Relaxed surfaces of AcNiBC (P4/nmm)

Miller indices refer to the conventional cell with roughly a = 3.9 Å, c = 7.7 Å. A slab's termination, or an adsorbate's site, needn't be the most stable one. Unless it was free, the lattice is the bulk crystal's, which may come from another functional.

A (001) slab (2 Ac, 2 B, 2 C and 2 Ni atoms), relaxed in RPBE:
8
Lattice="3.9737 0 0 0 3.9737 0 0 0 20.813" pbc="T T F"
Ac 0.993 0.993 7.924
C 2.98 2.98 7.969
B 2.98 2.98 9.456
Ni 2.98 0.993 10.407
Ni 0.993 2.98 10.407
B 0.993 0.993 11.357
C 0.993 0.993 12.844
Ac 2.98 2.98 12.889

A (001) slab with N added as an adsorbate (4 Ac, 4 B, 4 C, 1 N and 4 Ni atoms), relaxed in RPBE with the first 10 atoms held:
17
Lattice="3.9737 3.9737 0 -3.9737 3.9737 0 0 0 20.813" pbc="T T F"
Ac 0.993 0.993 6.674
C -0.993 2.98 6.719
C 2.98 2.98 6.719
Ac 0.993 4.967 6.674
B -0.993 2.98 8.206
B 2.98 2.98 8.206
Ni -0.993 0.993 9.157
Ni -2.98 2.98 9.157
Ni 0.993 2.98 9.157
Ni -0.993 4.967 9.157
B 0.993 4.967 9.948
B 0.993 0.993 10.061
C 0.992 4.969 11.416
C 0.991 0.998 11.556
Ac -0.995 2.983 11.636
Ac 2.98 2.982 11.636
N 0.991 4.973 12.696

A (001) slab with O added as an adsorbate (4 Ac, 4 B, 4 C, 4 Ni and 1 O atoms), relaxed in RPBE with the first 10 atoms held:
17
Lattice="3.9737 3.9737 0 -3.9737 3.9737 0 0 0 20.813" pbc="T T F"
Ac 0.993 0.993 6.674
C -0.993 2.98 6.719
C 2.98 2.98 6.719
Ac 0.993 4.967 6.674
B -0.993 2.98 8.206
B 2.98 2.98 8.206
Ni -0.993 0.993 9.157
Ni -2.98 2.98 9.157
Ni 0.993 2.98 9.157
Ni -0.993 4.967 9.157
B 0.989 0.993 10.045
B 1.04 4.967 10.126
C -2.958 4.967 11.528
Ac -1.035 2.936 11.619
Ac 2.939 3.024 11.619
C 0.877 4.967 11.634
O 1.671 4.967 12.771
